Relaxed point defects in Sn4B2O11 (P-1)

Each is one defect in a periodic cell, named by the atoms that it adds and removes. Nearby atoms may have rearranged, and its site needn't be the most stable one. Unless it was free, the lattice is the bulk crystal's, which may come from another functional.

O in place of one B atom (B15O89Sn32, charge +3), loosely relaxed in r2SCAN:
136
Lattice="6.7068 -6.4306 0.0366 -6.7174 -6.4423 -0.0945 0.583 -0.0802 -18.0472" pbc="T T T"
O -4.44 -6.518 -17.713
O 2.252 -9.727 -17.648
O 2.245 -6.516 -17.64
O 2.259 -3.293 -17.632
O 0.17 -11.347 -16.464
Sn -1.13 -9.745 -16.506
Sn -1.125 -3.295 -16.472
Sn -4.488 -8.128 -16.418
O -2.424 -8.128 -16.374
O 0.162 -8.126 -16.382
O 4.281 -8.118 -16.354
Sn -1.128 -6.518 -16.449
Sn 5.586 -6.51 -16.421
Sn -4.485 -4.912 -16.397
O -2.422 -4.913 -16.362
O 0.167 -4.913 -16.382
O 4.281 -4.907 -16.352
O 0.175 -1.686 -16.414
Sn 2.224 -8.121 -16.337
Sn 2.226 -4.907 -16.341
O -4.52 -6.521 -15.109
O 2.182 -9.733 -15.039
O 2.171 -6.509 -15.03
O 2.182 -3.304 -15.021
O -1.104 -9.795 -14.433
O -1.09 -3.264 -14.404
O -1.085 -6.514 -14.298
O 5.597 -6.511 -14.344
Sn -1.15 -11.38 -13.168
Sn -1.139 -8.216 -13.216
O -3.148 -8.111 -13.185
Sn -1.148 -4.844 -13.176
O 3.522 -8.113 -13.078
Sn -4.475 -6.509 -13.057
O -3.159 -4.901 -13.137
O 3.524 -4.911 -13.056
Sn -1.143 -1.674 -13.142
O 0.894 -11.337 -13.008
Sn 2.224 -9.726 -12.976
Sn 2.225 -6.507 -12.976
Sn 2.242 -3.28 -12.973
O 0.906 -1.668 -12.989
O 0.866 -8.099 -12.946
O 0.865 -4.905 -12.886
O -1.245 -9.77 -11.796
O -1.219 -3.277 -11.772
O 5.476 -6.528 -11.701
O -1.432 -6.489 -11.562
O -4.191 -6.556 -11.053
O 2.432 -9.786 -10.978
O 2.549 -3.198 -10.996
O 2.396 -6.609 -10.945
B -0.814 -9.657 -10.471
B -0.76 -3.133 -10.466
B 5.939 -6.416 -10.387
O 0.4 -12.185 -10.298
O 0.331 -8.94 -10.262
O -1.24 -6.165 -10.286
O 0.388 -2.41 -10.266
B -4.999 -6.143 -10.071
O 0.878 -5.057 -10.132
B 1.647 -9.324 -10.008
B 1.692 -2.863 -10.027
B 1.911 -5.923 -9.903
O -1.542 -10.168 -9.455
O -1.653 -7.16 -9.46
O 5.177 -6.862 -9.368
O -1.518 -3.591 -9.441
O -4.568 -6.12 -8.754
O 2.084 -9.266 -8.689
O 2.128 -2.839 -8.699
O 2.322 -6.075 -8.589
B -1.089 -10.109 -8.135
O 0.276 -7.129 -8.085
B -1.039 -6.866 -8.053
B 5.614 -6.832 -8.05
B -1.065 -3.611 -8.143
O 0.252 -4.109 -7.976
O 0.225 -10.536 -7.915
O 0.217 -0.826 -7.857
B 1.358 -9.795 -7.679
B -5.341 -6.567 -7.737
B 1.459 -6.536 -7.664
B 1.4 -3.342 -7.696
O -1.841 -9.586 -7.173
O -1.863 -6.416 -7.164
O 4.838 -6.374 -7.075
O -1.767 -3.17 -7.117
O 1.767 -9.649 -6.357
O -4.927 -6.43 -6.416
O 1.727 -3.221 -6.36
O 1.74 -6.455 -6.322
Sn -1.681 -9.661 -5.163
O -0.349 -8.043 -5.164
O -0.356 -11.275 -5.134
O -2.995 -8.049 -5.07
Sn -1.69 -6.442 -5.117
Sn 5.024 -6.437 -5.073
O -2.985 -4.827 -5.053
O -0.346 -4.844 -5.133
Sn -1.671 -3.224 -5.099
O -0.342 -1.618 -5.088
Sn 1.681 -11.259 -4.986
O 3.72 -8.053 -4.991
O 3.713 -4.819 -4.982
Sn 1.687 -8.051 -4.944
Sn 1.687 -4.827 -4.94
Sn 1.69 -1.592 -4.947
O -5.046 -6.437 -3.783
O 1.649 -9.663 -3.721
O 1.654 -6.44 -3.705
O 1.653 -3.21 -3.715
O -1.648 -9.648 -3.096
O -1.646 -6.434 -3.065
O 5.056 -6.436 -3.014
O -1.64 -3.229 -3.049
O -3.737 -8.051 -1.772
Sn -1.681 -8.047 -1.782
O 0.372 -11.265 -1.705
O 0.374 -8.046 -1.688
O 2.975 -8.048 -1.703
Sn 5.03 -8.043 -1.719
Sn -5.033 -6.443 -1.71
O -3.734 -4.832 -1.747
Sn -1.678 -4.836 -1.749
O 0.378 -4.827 -1.677
O 2.977 -4.823 -1.695
Sn 5.035 -4.824 -1.719
O 0.379 -1.609 -1.667
Sn 1.674 -9.655 -1.646
Sn 1.68 -6.438 -1.635
Sn 1.679 -3.216 -1.632
O -1.711 -9.66 -0.489
O -1.706 -3.225 -0.451
O -1.705 -6.449 -0.447
O 5.001 -6.434 -0.411

O in place of one B atom (B15O89Sn32, charge -1), loosely relaxed in r2SCAN:
136
Lattice="6.7068 -6.4306 0.0366 -6.7174 -6.4423 -0.0945 0.583 -0.0802 -18.0472" pbc="T T T"
O 2.279 -9.747 -17.662
O -4.437 -6.535 -17.712
O 2.274 -6.53 -17.66
O 2.27 -3.297 -17.635
O 0.189 -11.361 -16.477
O 0.189 -8.144 -16.454
Sn -1.113 -9.756 -16.445
Sn -4.471 -8.137 -16.383
O -2.413 -8.145 -16.432
O 4.302 -8.139 -16.366
Sn -1.11 -6.538 -16.433
Sn 5.602 -6.523 -16.365
Sn -4.468 -4.933 -16.38
O -2.41 -4.931 -16.415
O 0.19 -4.926 -16.429
O 4.3 -4.919 -16.373
Sn -1.11 -3.32 -16.437
O 0.189 -1.71 -16.404
Sn 2.243 -8.143 -16.339
Sn 2.248 -4.922 -16.336
O 2.196 -9.761 -15.053
O -4.514 -6.533 -15.088
O 2.198 -6.534 -15.063
O 2.213 -3.321 -15.033
O -1.075 -9.766 -14.402
O -1.102 -6.563 -14.373
O -1.104 -3.341 -14.381
O 5.636 -6.513 -14.315
O -3.191 -8.135 -13.182
O 3.547 -8.147 -13.193
Sn -1.14 -11.358 -13.075
Sn -1.144 -8.172 -13.088
O -3.166 -4.955 -13.139
Sn -1.133 -4.951 -13.113
O 3.538 -4.932 -13.14
Sn -1.131 -1.729 -13.118
O 0.916 -11.369 -12.983
Sn 2.245 -9.75 -12.957
O 0.911 -8.132 -13.038
Sn -4.484 -6.546 -12.968
Sn 2.251 -6.538 -12.979
O 0.905 -4.933 -13.034
O 0.904 -1.715 -13.029
Sn 2.249 -3.321 -12.938
O -1.384 -9.728 -11.812
O -1.21 -3.346 -11.754
O 5.444 -6.618 -11.727
O -1.247 -6.541 -11.743
O 2.611 -9.743 -11.008
O 2.534 -6.566 -10.995
O 2.401 -3.427 -10.95
O -4.301 -6.96 -10.922
O -0.481 -11.393 -10.493
B -0.776 -9.968 -10.433
O 0.402 -9.137 -10.378
B -0.772 -6.412 -10.428
B 5.619 -6.14 -10.411
B -0.786 -3.18 -10.424
O 0.413 -5.754 -10.278
O 0.34 -2.452 -10.223
B 1.696 -9.449 -10.073
O -5.066 -6.111 -10.062
B 1.723 -6.143 -10.031
B 1.66 -2.832 -10.011
O -1.672 -9.703 -9.356
O -1.533 -6.799 -9.394
O -1.521 -3.679 -9.404
O 5.173 -6.834 -9.348
O 2.101 -9.392 -8.725
O -4.4 -6.087 -8.734
O 2.15 -6.103 -8.701
O 2.105 -2.773 -8.678
B -1.214 -9.859 -8.103
B -1.08 -6.81 -8.09
B 5.635 -6.753 -8.052
B -1.066 -3.625 -8.093
O 0.09 -10.378 -7.862
O 0.23 -7.26 -7.876
O 0.251 -4.048 -7.87
O 0.255 -0.706 -7.901
B -5.278 -6.554 -7.781
B 1.297 -9.771 -7.718
B 1.388 -6.56 -7.689
B 1.39 -3.31 -7.677
O -1.966 -9.482 -7.052
O -1.846 -6.349 -7.102
O -1.835 -3.155 -7.113
O 4.851 -6.361 -7.049
O 1.78 -9.64 -6.379
O -4.844 -6.422 -6.442
O 1.82 -6.417 -6.356
O 1.817 -3.192 -6.336
O -0.313 -11.274 -5.096
Sn -1.65 -9.658 -5.121
O -0.31 -8.043 -5.066
Sn -1.647 -6.438 -5.123
Sn 5.065 -6.433 -5.073
O -0.306 -4.828 -5.07
Sn -1.639 -3.217 -5.13
O -0.296 -1.608 -5.081
Sn 1.726 -11.244 -5.016
Sn 1.728 -8.036 -4.998
O -2.951 -4.819 -4.986
Sn 1.732 -4.811 -4.975
Sn 1.742 -1.589 -4.96
O -2.957 -8.03 -4.933
O 3.758 -8.042 -4.943
O 3.756 -4.829 -4.9
O -5.034 -6.425 -3.788
O 1.689 -9.648 -3.733
O 1.69 -6.432 -3.721
O 1.687 -3.209 -3.703
O -1.613 -9.662 -3.053
O -1.606 -6.434 -3.046
O 5.094 -6.433 -2.989
O -1.61 -3.219 -3.045
O -3.712 -8.051 -1.761
Sn -1.656 -8.049 -1.761
Sn -1.653 -4.834 -1.753
O 0.397 -11.267 -1.695
Sn 1.698 -9.658 -1.659
O 0.4 -8.05 -1.687
O 3 -8.049 -1.697
Sn 5.056 -8.045 -1.704
Sn -5.011 -6.445 -1.709
Sn 1.7 -6.439 -1.653
O -3.709 -4.836 -1.746
O 0.403 -4.828 -1.673
O 3.002 -4.828 -1.678
Sn 5.058 -4.831 -1.673
O 0.405 -1.61 -1.663
Sn 1.704 -3.219 -1.631
O -1.689 -9.662 -0.455
O -1.683 -6.445 -0.441
O 5.028 -6.449 -0.377
O -1.681 -3.229 -0.439

O in place of one B atom (B15O89Sn32, charge -2, atomic moments summing to 0.8 μB), loosely relaxed in r2SCAN:
136
Lattice="6.7068 -6.4306 0.0366 -6.7174 -6.4423 -0.0945 0.583 -0.0802 -18.0472" pbc="T T T"
O 2.291 -9.756 -17.671
O -4.428 -6.548 -17.72
O 2.288 -6.544 -17.675
O 2.286 -3.332 -17.658
O 0.199 -11.377 -16.48
Sn -1.104 -9.77 -16.486
O -2.411 -8.164 -16.458
O 0.201 -8.163 -16.464
O 4.311 -8.155 -16.381
Sn -1.101 -6.562 -16.449
Sn 5.614 -6.546 -16.399
O -2.404 -4.952 -16.419
Sn -4.46 -4.932 -16.402
O 0.196 -4.948 -16.431
O 4.31 -4.94 -16.379
Sn -1.103 -3.339 -16.437
O 0.203 -1.731 -16.421
Sn 2.253 -8.157 -16.347
Sn 2.254 -4.94 -16.347
Sn 2.255 -1.728 -16.332
O 2.224 -9.771 -15.059
O -4.506 -6.556 -15.137
O 2.199 -6.547 -15.075
O 2.211 -3.335 -15.052
O -1.083 -9.767 -14.442
O -1.109 -6.584 -14.384
O -1.109 -3.356 -14.383
O 5.645 -6.542 -14.345
O -3.182 -8.161 -13.221
O 3.552 -8.15 -13.202
O 3.536 -4.947 -13.184
Sn -1.134 -11.371 -13.141
O 0.914 -11.357 -13.077
Sn -1.145 -8.205 -13.081
O 0.908 -8.138 -13.065
Sn -4.504 -6.561 -13.075
O -3.171 -4.972 -13.127
Sn -1.142 -4.972 -13.118
O 0.898 -1.752 -13.056
Sn -1.133 -1.737 -13.109
Sn 2.249 -6.549 -12.993
O 0.9 -4.944 -13.042
Sn 2.256 -3.337 -12.951
Sn 2.244 -9.759 -12.937
O -1.358 -9.804 -11.83
O -1.24 -3.363 -11.759
O -1.247 -6.57 -11.747
O 5.512 -6.577 -11.741
O 2.576 -9.626 -10.998
O -4.597 -6.901 -11.006
O 2.566 -6.533 -11.023
O 2.415 -3.397 -10.969
O -0.303 -11.413 -10.432
B -0.739 -10.004 -10.408
O 0.351 -9.079 -10.378
B -0.756 -6.441 -10.432
B 5.746 -6.132 -10.411
B -0.815 -3.21 -10.425
O 0.43 -5.787 -10.298
O -4.036 -6.012 -10.213
O 0.328 -2.514 -10.233
B 1.666 -9.348 -10.028
B 1.756 -6.133 -10.046
B 1.65 -2.873 -10.005
O -1.714 -9.817 -9.389
O 5.273 -6.865 -9.381
O -1.539 -6.796 -9.401
O -1.558 -3.692 -9.407
O 2.033 -9.274 -8.711
O 2.209 -6.067 -8.734
O 2.104 -2.803 -8.689
B -1.38 -9.729 -8.078
B 5.712 -6.781 -8.073
B -1.119 -6.724 -8.083
B -1.086 -3.623 -8.098
O 1.347 -11.408 -7.994
O 0.234 -4.025 -7.901
O 0.344 -0.693 -7.885
O 0.201 -6.964 -7.813
B 1.266 -9.978 -7.741
B 1.439 -6.471 -7.701
B 1.374 -3.295 -7.675
O -0.113 -9.631 -7.564
B -5.507 -6.179 -7.524
O -2.341 -9.664 -7.105
O -1.983 -6.418 -7.111
O 4.904 -6.405 -7.078
O -1.85 -3.174 -7.108
O 1.943 -6.42 -6.38
O 1.877 -9.71 -6.33
O -4.839 -6.465 -6.316
O 1.762 -3.206 -6.326
Sn -1.639 -9.676 -5.252
O -0.308 -11.298 -5.134
O -0.316 -8.056 -5.108
Sn 1.736 -8.09 -5.084
Sn -1.652 -6.464 -5.138
Sn 5.068 -6.458 -5.088
O -0.292 -4.868 -5.109
Sn -1.627 -3.238 -5.128
O -0.295 -1.633 -5.056
Sn 1.757 -11.253 -4.984
Sn 1.751 -4.85 -4.993
O -2.948 -8.058 -4.895
O 3.775 -8.064 -4.92
O -2.913 -4.842 -4.908
Sn 1.75 -1.621 -4.947
O 3.77 -4.864 -4.847
O 1.676 -6.489 -3.753
O 1.685 -9.65 -3.71
O -5.034 -6.448 -3.748
O 1.678 -3.25 -3.706
O -1.58 -9.684 -3.108
O -1.578 -6.454 -3.051
O 5.13 -6.467 -2.995
O -1.578 -3.245 -3.035
O -3.701 -8.077 -1.757
Sn -1.643 -8.084 -1.808
Sn -1.639 -4.861 -1.755
O 0.411 -11.281 -1.678
Sn 1.708 -9.668 -1.67
O 0.408 -8.067 -1.661
O 3.021 -8.067 -1.679
Sn -5.001 -6.463 -1.708
Sn 1.711 -6.469 -1.687
O -3.696 -4.85 -1.726
O 0.418 -4.856 -1.668
O 3.013 -4.857 -1.697
Sn 5.075 -4.846 -1.733
Sn 1.717 -3.244 -1.655
Sn -1.632 -1.639 -1.746
O 0.421 -1.638 -1.638
O -1.687 -9.69 -0.488
O -1.68 -6.478 -0.454
O 5.045 -6.457 -0.399
O -1.667 -3.256 -0.434

O in place of one Sn atom (B16O89Sn31, charge +2), loosely relaxed in r2SCAN:
136
Lattice="6.7068 -6.4306 0.0366 -6.7174 -6.4423 -0.0945 0.583 -0.0802 -18.0472" pbc="T T T"
O 2.262 -9.7 -17.681
O 2.265 -6.527 -17.659
O 2.261 -3.361 -17.663
O -4.473 -6.512 -17.603
Sn -1.122 -9.741 -16.479
O -2.432 -8.131 -16.477
Sn -1.11 -6.533 -16.488
O 0.201 -11.356 -16.351
Sn 2.238 -11.264 -16.39
O 0.184 -8.14 -16.404
O 4.309 -8.137 -16.362
Sn 5.592 -6.516 -16.373
O -2.431 -4.933 -16.404
O 0.183 -4.924 -16.403
O 4.304 -4.905 -16.356
Sn -1.108 -3.313 -16.444
Sn 2.251 -1.792 -16.395
O 0.212 -1.689 -16.352
Sn 2.248 -8.117 -16.344
Sn 2.244 -4.946 -16.337
O 2.213 -9.734 -15.063
O -4.369 -6.645 -14.966
O 2.231 -6.531 -15.035
O 2.214 -3.325 -15.033
O -1.278 -9.665 -14.411
O -1.111 -6.542 -14.414
O -1.098 -3.322 -14.387
O 5.542 -6.506 -14.316
O -4.103 -6.848 -13.61
O -3.306 -7.925 -13.458
O -3.124 -4.895 -13.275
Sn -1.196 -11.319 -13.172
Sn -0.996 -8.112 -13.167
O 3.548 -8.182 -13.081
Sn -1.143 -4.935 -13.137
O 3.499 -4.876 -13.081
Sn -1.154 -1.699 -13.116
O 0.75 -11.16 -13.015
Sn 2.231 -9.836 -12.97
O 0.976 -8.136 -13.032
Sn 2.294 -6.556 -12.968
O 0.878 -4.99 -13.008
Sn 2.09 -3.346 -12.961
O 0.824 -1.799 -13.025
O -1.393 -9.596 -11.78
O -1.264 -6.57 -11.784
O 5.484 -6.505 -11.693
O -1.241 -3.354 -11.742
O 2.433 -9.844 -10.966
O 2.461 -6.57 -10.978
O 2.468 -3.313 -11.003
O -4.214 -6.836 -10.863
B -0.868 -9.531 -10.477
B -0.823 -6.417 -10.461
O 0.498 -12.196 -10.365
B 5.989 -6.392 -10.41
B -0.804 -3.197 -10.429
O 0.34 -8.898 -10.326
O 0.336 -5.72 -10.272
O 0.349 -2.476 -10.252
B 1.636 -9.341 -10.028
B -4.947 -6.18 -9.977
B 1.656 -6.123 -10.026
B 1.678 -2.849 -10.029
O -1.558 -10.053 -9.447
O -1.583 -6.864 -9.435
O -1.547 -3.643 -9.396
O 5.257 -6.751 -9.343
O 2.053 -9.269 -8.705
O 2.078 -6.078 -8.703
O -4.558 -5.979 -8.67
O 2.112 -2.83 -8.706
B -1.116 -10.05 -8.124
B -1.146 -6.827 -8.108
B -1.097 -3.601 -8.083
B 5.674 -6.785 -8.016
O 0.191 -10.508 -7.917
O 0.167 -7.241 -7.884
O 0.22 -4.017 -7.868
O 0.276 -0.806 -7.841
B 1.335 -9.781 -7.684
B -5.31 -6.531 -7.678
B 1.337 -6.547 -7.682
B 1.38 -3.307 -7.674
O -1.878 -9.584 -7.145
O -1.92 -6.376 -7.131
O 4.874 -6.361 -7.052
O -1.868 -3.149 -7.104
O 1.765 -9.649 -6.365
O -4.894 -6.416 -6.364
O 1.78 -6.423 -6.367
O 1.814 -3.186 -6.351
O -0.327 -11.268 -5.108
Sn -1.665 -9.659 -5.148
O -0.332 -8.046 -5.114
Sn -1.671 -6.438 -5.128
Sn 5.051 -6.434 -5.057
O -0.327 -4.832 -5.109
Sn -1.662 -3.216 -5.109
O -0.317 -1.615 -5.071
Sn 1.709 -11.246 -4.958
O -2.971 -8.048 -5.003
Sn 1.708 -8.029 -4.988
O 3.738 -8.036 -4.954
O -2.968 -4.818 -4.984
Sn 1.715 -4.813 -4.983
O 3.743 -4.822 -4.942
Sn 1.719 -1.592 -4.929
O -5.036 -6.436 -3.75
O 1.673 -9.635 -3.729
O 1.675 -6.425 -3.735
O 1.673 -3.214 -3.714
O -1.63 -9.66 -3.072
O -1.638 -6.437 -3.062
O 5.1 -6.433 -2.986
O -1.617 -3.211 -3.036
Sn -1.661 -8.052 -1.78
Sn -1.657 -4.831 -1.765
O 0.4 -11.265 -1.662
Sn 1.692 -9.643 -1.678
O -3.726 -8.049 -1.706
O 0.393 -8.041 -1.699
O 2.999 -8.04 -1.694
Sn 5.054 -8.038 -1.693
Sn -5.017 -6.439 -1.684
Sn 1.695 -6.435 -1.668
O -3.72 -4.832 -1.697
O 0.395 -4.83 -1.688
O 3.002 -4.831 -1.686
Sn 5.057 -4.829 -1.686
Sn 1.699 -3.23 -1.664
O 0.409 -1.608 -1.607
O -1.67 -9.665 -0.465
O -1.682 -6.443 -0.465
O 5.044 -6.435 -0.366
O -1.677 -3.227 -0.43

O in place of one Sn atom (B16O89Sn31, charge -2), loosely relaxed in r2SCAN:
136
Lattice="6.7068 -6.4306 0.0366 -6.7174 -6.4423 -0.0945 0.583 -0.0802 -18.0472" pbc="T T T"
O 2.204 -9.721 -17.677
O -4.427 -6.501 -17.747
O 2.22 -6.489 -17.678
O 2.271 -3.309 -17.665
O 0.193 -1.65 -16.594
O 0.167 -11.332 -16.465
O -2.432 -8.115 -16.464
O 4.262 -8.08 -16.512
Sn -1.156 -6.479 -16.474
O -2.447 -4.893 -16.501
O 0.161 -4.918 -16.473
Sn -1.136 -9.722 -16.429
O 0.149 -8.084 -16.38
Sn 2.23 -8.112 -16.353
Sn 5.582 -6.513 -16.369
Sn -4.487 -4.924 -16.387
O 4.287 -4.894 -16.364
Sn -1.125 -3.268 -16.425
Sn 2.212 -4.91 -16.298
Sn 2.216 -1.7 -16.346
O 2.199 -9.742 -15.088
O -4.571 -6.569 -15.148
O 2.218 -6.535 -15.08
O 2.202 -3.293 -15.071
O -1.075 -3.137 -14.51
O -1.065 -9.75 -14.38
O -1.453 -6.517 -14.352
O 5.673 -6.566 -14.325
O -1.692 -5.322 -13.595
O -3.146 -5.102 -13.442
Sn -1.091 -11.417 -13.167
O -3.196 -8.264 -13.2
O 3.499 -8.116 -13.169
O 0.993 -11.384 -13.077
O 0.884 -8.16 -13.077
O 0.966 -4.973 -13.059
O 3.622 -4.956 -13.11
Sn -1.145 -1.835 -13.094
Sn 2.262 -9.728 -13.019
Sn -1.158 -8.173 -13.036
Sn -4.481 -6.661 -13.041
Sn 2.203 -6.507 -12.952
O 0.909 -1.75 -12.958
Sn 2.184 -3.419 -12.943
O -1.16 -9.876 -11.751
O 5.534 -6.552 -11.698
O -1.338 -6.937 -11.563
O -1.449 -3.116 -11.62
O -4.248 -6.585 -11.053
O 2.445 -9.901 -11.032
O 2.465 -6.689 -10.952
O 2.462 -3.401 -10.938
B -0.76 -9.684 -10.436
B -0.84 -6.57 -10.387
B 5.942 -6.413 -10.383
B -0.869 -3.136 -10.419
O 0.37 -12.128 -10.249
O 0.39 -8.972 -10.219
O 0.334 -5.859 -10.231
O 0.36 -2.516 -10.202
B 1.701 -9.398 -10.051
B -5.022 -6.118 -10.089
B 1.643 -6.217 -10.018
B 1.656 -2.94 -9.994
O -1.528 -10.101 -9.401
O -1.578 -6.872 -9.266
O 5.195 -6.867 -9.345
O -1.53 -3.675 -9.339
O -4.569 -6.06 -8.761
O 2.169 -9.342 -8.729
O 2.113 -6.109 -8.688
O 2.122 -2.857 -8.662
B -1.075 -10.026 -8.096
B -1.067 -3.628 -8.059
B -1.09 -6.81 -8.007
B 5.642 -6.809 -8.035
O 0.237 -10.446 -7.854
O 0.222 -7.26 -7.771
O 0.244 -4.063 -7.796
O 0.246 -0.794 -7.823
B 1.406 -9.757 -7.702
B -5.315 -6.532 -7.749
B 1.377 -6.541 -7.657
B 1.388 -3.334 -7.651
O -1.85 -9.549 -7.122
O 4.866 -6.334 -7.058
O -1.83 -3.126 -7.075
O -1.848 -6.304 -7.028
O 1.845 -9.6 -6.37
O -4.874 -6.388 -6.416
O 1.845 -6.379 -6.331
O 1.837 -3.171 -6.319
O -0.304 -11.233 -5.106
Sn -1.639 -9.619 -5.139
O -0.302 -8.021 -5.051
Sn -1.634 -6.398 -5.075
Sn 5.076 -6.401 -5.068
Sn -1.629 -3.182 -5.104
O -0.292 -1.574 -5.057
Sn 1.736 -11.213 -5.001
O -2.947 -8.014 -4.985
Sn 1.736 -7.999 -4.983
O -2.948 -4.782 -4.95
O -0.296 -4.793 -5.022
Sn 1.739 -4.78 -4.96
Sn 1.743 -1.561 -4.959
O 3.764 -8.002 -4.942
O 3.772 -4.786 -4.927
O -5.018 -6.399 -3.792
O 1.687 -9.612 -3.735
O 1.7 -6.399 -3.716
O 1.701 -3.172 -3.705
O -1.625 -9.628 -3.068
O -1.626 -6.409 -3.036
O 5.092 -6.4 -2.998
O -1.618 -3.174 -3.038
Sn -1.668 -11.237 -1.777
O -3.718 -8.024 -1.779
Sn -1.667 -8.03 -1.757
O -3.718 -4.8 -1.771
O 0.391 -11.234 -1.738
Sn 1.688 -9.623 -1.659
O 0.387 -8.018 -1.714
O 2.99 -8.016 -1.709
Sn 5.05 -8.004 -1.679
Sn -5.02 -6.415 -1.724
Sn -1.661 -4.792 -1.747
O 0.393 -4.798 -1.72
O 2.993 -4.796 -1.712
O 0.399 -1.578 -1.692
Sn 1.691 -6.407 -1.65
Sn 1.691 -3.188 -1.64
O -1.684 -9.633 -0.454
O -1.695 -6.422 -0.468
O 5.012 -6.386 -0.398
O -1.692 -3.205 -0.449

O in place of one Sn atom (B16O89Sn31, charge +1, atomic moments summing to 2.5 μB), loosely relaxed in r2SCAN:
136
Lattice="6.7068 -6.4306 0.0366 -6.7174 -6.4423 -0.0945 0.583 -0.0802 -18.0472" pbc="T T T"
O 2.265 -9.721 -17.665
O 2.273 -6.536 -17.658
O 2.268 -3.369 -17.671
O -4.454 -6.528 -17.618
Sn -1.098 -9.758 -16.485
O -2.417 -8.165 -16.468
Sn -1.113 -6.545 -16.473
O 0.216 -11.378 -16.362
O 0.186 -8.148 -16.415
O 4.299 -8.141 -16.352
Sn 5.59 -6.526 -16.374
Sn -4.446 -4.866 -16.408
O -2.418 -4.933 -16.403
O 0.18 -4.937 -16.428
Sn -1.097 -3.313 -16.43
Sn 2.253 -1.802 -16.392
O 0.209 -1.685 -16.375
Sn 2.242 -8.128 -16.34
Sn 2.239 -4.953 -16.337
O 4.309 -4.908 -16.349
O 2.161 -9.751 -15.044
O -4.312 -6.681 -15.008
O 2.209 -6.536 -15.038
O 2.172 -3.34 -15.05
O -1.171 -9.712 -14.401
O -1.104 -6.534 -14.405
O -1.09 -3.302 -14.393
O 5.546 -6.475 -14.313
O -4.016 -6.902 -13.644
O -3.259 -8.056 -13.492
Sn -1.033 -8.109 -13.155
O -3.143 -4.837 -13.248
O 0.756 -11.176 -13.07
O 3.558 -8.105 -13.09
Sn -1.194 -4.911 -13.122
O 3.422 -4.844 -13.11
Sn -1.133 -1.69 -13.115
Sn 2.323 -9.759 -12.952
O 0.957 -8.15 -13.028
Sn 2.224 -6.52 -12.961
O 0.827 -4.965 -13
Sn 5.409 -4.88 -13.048
Sn 2.024 -3.292 -12.955
O 0.816 -1.735 -12.98
O -1.376 -9.647 -11.785
O -1.276 -6.579 -11.773
O 5.44 -6.454 -11.695
O -1.271 -3.315 -11.727
O 2.388 -9.863 -10.959
O 2.44 -6.575 -10.978
O 2.46 -3.298 -11.003
O -4.15 -6.699 -10.904
B -0.874 -9.561 -10.463
O 0.49 -12.164 -10.429
B -0.83 -6.428 -10.443
B 5.979 -6.361 -10.414
B -0.816 -3.184 -10.412
O 0.309 -8.893 -10.308
O 0.324 -5.725 -10.26
O 0.346 -2.486 -10.223
B 1.607 -9.329 -10.021
B -4.971 -6.108 -10.004
B 1.643 -6.12 -10.016
B 1.668 -2.872 -10.014
O -1.566 -10.101 -9.446
O -1.591 -6.879 -9.421
O 5.262 -6.776 -9.358
O -1.558 -3.649 -9.386
O 2.049 -9.245 -8.705
O 2.086 -6.06 -8.7
O -4.565 -5.975 -8.701
O 2.123 -2.839 -8.696
B -1.112 -10.064 -8.121
B -1.133 -6.827 -8.097
B -1.096 -3.605 -8.072
B 5.676 -6.788 -8.03
O 0.199 -10.504 -7.911
O 0.181 -7.238 -7.881
O 0.222 -4.018 -7.86
O 0.28 -0.794 -7.852
B 1.335 -9.768 -7.688
B -5.308 -6.519 -7.699
B 1.341 -6.542 -7.686
B 1.379 -3.316 -7.673
O -1.876 -9.585 -7.148
O -1.911 -6.371 -7.123
O 4.879 -6.36 -7.062
O -1.875 -3.149 -7.098
O 1.776 -9.644 -6.364
O -4.882 -6.41 -6.382
O 1.797 -6.422 -6.364
O 1.823 -3.189 -6.345
Sn -1.658 -9.659 -5.158
O -0.321 -11.27 -5.1
O -0.324 -8.049 -5.098
Sn -1.662 -6.438 -5.137
Sn 5.057 -6.436 -5.072
O -0.318 -4.833 -5.086
Sn -1.653 -3.219 -5.119
O -0.31 -1.612 -5.067
Sn 1.717 -11.245 -4.971
O -2.964 -8.049 -4.995
Sn 1.718 -8.029 -4.995
O -2.962 -4.82 -4.97
Sn 1.722 -4.815 -4.992
O 3.748 -8.036 -4.942
O 3.752 -4.824 -4.933
Sn 1.727 -1.593 -4.948
O -5.03 -6.438 -3.757
O 1.678 -9.638 -3.724
O 1.682 -6.426 -3.73
O 1.681 -3.214 -3.714
O -1.627 -9.663 -3.074
O -1.633 -6.438 -3.059
O 5.104 -6.442 -2.989
O -1.613 -3.216 -3.034
Sn -1.657 -8.055 -1.784
Sn -1.654 -4.835 -1.76
O 0.404 -11.273 -1.666
Sn 1.695 -9.649 -1.667
O -3.719 -8.056 -1.711
O 0.396 -8.048 -1.689
O 3 -8.047 -1.686
Sn 5.055 -8.045 -1.693
Sn -5.013 -6.45 -1.689
Sn 1.698 -6.443 -1.666
O -3.718 -4.839 -1.699
O 0.399 -4.836 -1.683
O 3.003 -4.835 -1.688
Sn 5.058 -4.837 -1.7
Sn 1.699 -3.231 -1.667
O 0.408 -1.612 -1.61
O -1.661 -9.678 -0.472
O -1.686 -6.453 -0.459
O 5.037 -6.437 -0.37
O -1.678 -3.231 -0.425
